Relaxed crystal structures

Ca2CuO3 (Immm), relaxed in HSE06+D3:
{"group": "Immm", "cell": {"a": 3.19, "b": 3.735, "c": 12.09}, "sites": [["Ca", "4i", 0, 0, 0.3492], ["Cu", "2a", 0, 0, 0], ["O", "4i", 0, 0, 0.1608], ["O", "2d", 0, 0.5, 0]]}

Cu2IrO3 (C2/m), relaxed in r2SCAN+rVV10:
{"group": "C2/m", "cell": {"a": 5.344, "b": 9.275, "c": 5.918, "beta": 107.86}, "sites": [["Ir", "4g", 0, 0.3334, 0], ["Cu", "2a", 0, 0, 0], ["Cu", "2d", 0.5, 0, 0.5], ["Cu", "4h", 0, 0.1724, 0.5], ["O", "4i", 0.391, 0, 0.1759], ["O", "8j", 0.393, 0.332, 0.1769]]}

Cu2TcO3 (C2/m), relaxed in r2SCAN+rVV10:
{"group": "C2/m", "cell": {"a": 5.328, "b": 9.288, "c": 6.045, "beta": 107.5}, "sites": [["Tc", "4g", 0, 0.3337, 0], ["Cu", "2a", 0, 0, 0], ["Cu", "2d", 0.5, 0, 0.5], ["Cu", "4h", 0, 0.1818, 0.5], ["O", "4i", 0.4142, 0, 0.1838], ["O", "8j", 0.3871, 0.323, 0.1839]]}

CuNi4O5 (Cmcm), relaxed in r2SCAN+rVV10:
{"group": "Cmcm", "cell": {"a": 2.879, "b": 5.187, "c": 24.381}, "sites": [["Cu", "4c", 0, 0.7996, 0.25], ["Ni", "8f", 0, 0.331, 0.049], ["Ni", "8f", 0, -0.0074, 0.1473], ["O", "4a", 0, 0, 0], ["O", "8f", 0, 0.6626, 0.098], ["O", "8f", 0, 0.3101, 0.1944]]}

CuMgNi3O5 (C2/m), relaxed in r2SCAN+rVV10:
{"group": "C2/m", "cell": {"a": 5.21, "b": 2.9, "c": 24.126, "beta": 90.54}, "sites": [["Cu", "4i", 0.0969, 0, 0.4476], ["Ni", "4i", 0.3336, 0, 0.0493], ["Ni", "4i", 0.0007, 0, 0.1478], ["Ni", "4i", 0.668, 0, 0.2465], ["Mg", "4i", 0.339, 0, 0.3455], ["O", "2a", 0, 0, 0], ["O", "4i", 0.6671, 0, 0.0985], ["O", "4i", 0.3342, 0, 0.197], ["O", "4i", 0.0026, 0, 0.2962], ["O", "4i", 0.6642, 0, 0.3937], ["O", "2d", 0.5, 0, 0.5]]}

CuMgNi3O5 (C2/m), relaxed in r2SCAN+rVV10:
{"group": "C2/m", "cell": {"a": 5.215, "b": 2.887, "c": 24.399, "beta": 93.47}, "sites": [["Cu", "4i", 0.5766, 0, 0.3474], ["Ni", "4i", 0.345, 0, 0.0489], ["Ni", "4i", 0.0348, 0, 0.1466], ["Ni", "4i", 0.7239, 0, 0.2446], ["Mg", "4i", 0.8219, 0, 0.4501], ["O", "2a", 0, 0, 0], ["O", "4i", 0.6899, 0, 0.0977], ["O", "4i", 0.3801, 0, 0.1955], ["O", "4i", 0.0539, 0, 0.2916], ["O", "4i", 0.1297, 0, 0.4022], ["O", "2d", 0.5, 0, 0.5]]}

CuMg4O5 (C2/m), relaxed in r2SCAN+rVV10:
{"group": "C2/m", "cell": {"a": 5.217, "b": 2.923, "c": 24.384, "beta": 90.17}, "sites": [["Cu", "4i", 0.1011, 0, 0.4485], ["Mg", "4i", 0.3355, 0, 0.0497], ["Mg", "4i", 0.0065, 0, 0.149], ["Mg", "4i", 0.6774, 0, 0.2484], ["Mg", "4i", 0.3491, 0, 0.3478], ["O", "2a", 0, 0, 0], ["O", "4i", 0.671, 0, 0.0994], ["O", "4i", 0.342, 0, 0.1987], ["O", "4i", 0.0129, 0, 0.298], ["O", "4i", 0.6726, 0, 0.3955], ["O", "2d", 0.5, 0, 0.5]]}
